Relaxed surfaces of SCsKSe2Li4 (C2/m)

Miller indices refer to the conventional cell with roughly a = 22.4 Å, b = 4.3 Å, c = 8.7 Å, beta = 99.5°. A slab's termination, or an adsorbate's site, needn't be the most stable one. Unless it was free, the lattice is the bulk crystal's, which may come from another functional.

A (100) slab (2 Cs, 2 K, 8 Li, 2 S and 4 Se atoms), relaxed in r2SCAN:
18
Lattice="4.3486 0 0 0 8.7138 0 0 0 25.1206" pbc="T T F"
Cs 0 6.834 8.093
K 0 2.477 8.73
Se 2.174 0.32 9.738
Se 2.174 4.636 9.738
Li 2.174 6.833 11.14
Li 0 0.261 11.19
Li 2.174 2.477 11.243
Li 0 4.692 11.191
S 0 2.478 12.561
S 0 6.834 12.56
Li 0 0.338 13.93
Li 0 4.62 13.929
Li 2.174 6.835 13.878
Li 2.174 2.479 13.981
Se 2.174 0.278 15.383
Se 2.174 4.676 15.383
K 0 6.835 16.391
Cs 0 2.478 17.027

A (100) slab (4 Cs, 4 K, 16 Li, 4 S and 8 Se atoms), relaxed in r2SCAN with the first 20 atoms held:
36
Lattice="4.3486 0 0 0 8.7138 0 0 0 36.2004" pbc="T T F"
S 0 6.834 12.539
S 0 2.479 12.581
Li 0 0.315 13.918
Li 0 4.641 13.931
Li 2.174 6.829 13.879
Li 2.174 2.484 13.97
Se 2.174 0.258 15.368
Se 2.174 4.696 15.379
K 0 6.87 16.447
Cs 0 2.435 16.931
Cs 2.174 4.848 19.27
K 2.174 0.413 19.753
Se 0 2.587 20.821
Se 0 7.025 20.833
Li 0 4.799 22.23
Li 0 0.454 22.322
Li 2.174 2.642 22.269
Li 2.174 6.969 22.283
S 2.174 4.805 23.619
S 2.174 0.45 23.661
Cs 0 6.833 8.096
K 0 2.479 8.723
Se 2.174 0.323 9.734
Se 2.174 4.63 9.735
Li 2.174 6.833 11.137
Li 0 0.262 11.186
Li 2.174 2.476 11.242
Li 0 4.691 11.189
Li 2.174 2.592 25.011
Li 0 4.807 24.958
Li 2.174 7.021 25.014
Li 0 0.45 25.064
Se 0 2.653 26.465
Se 0 6.96 26.466
K 2.174 4.804 27.478
Cs 2.174 0.45 28.104
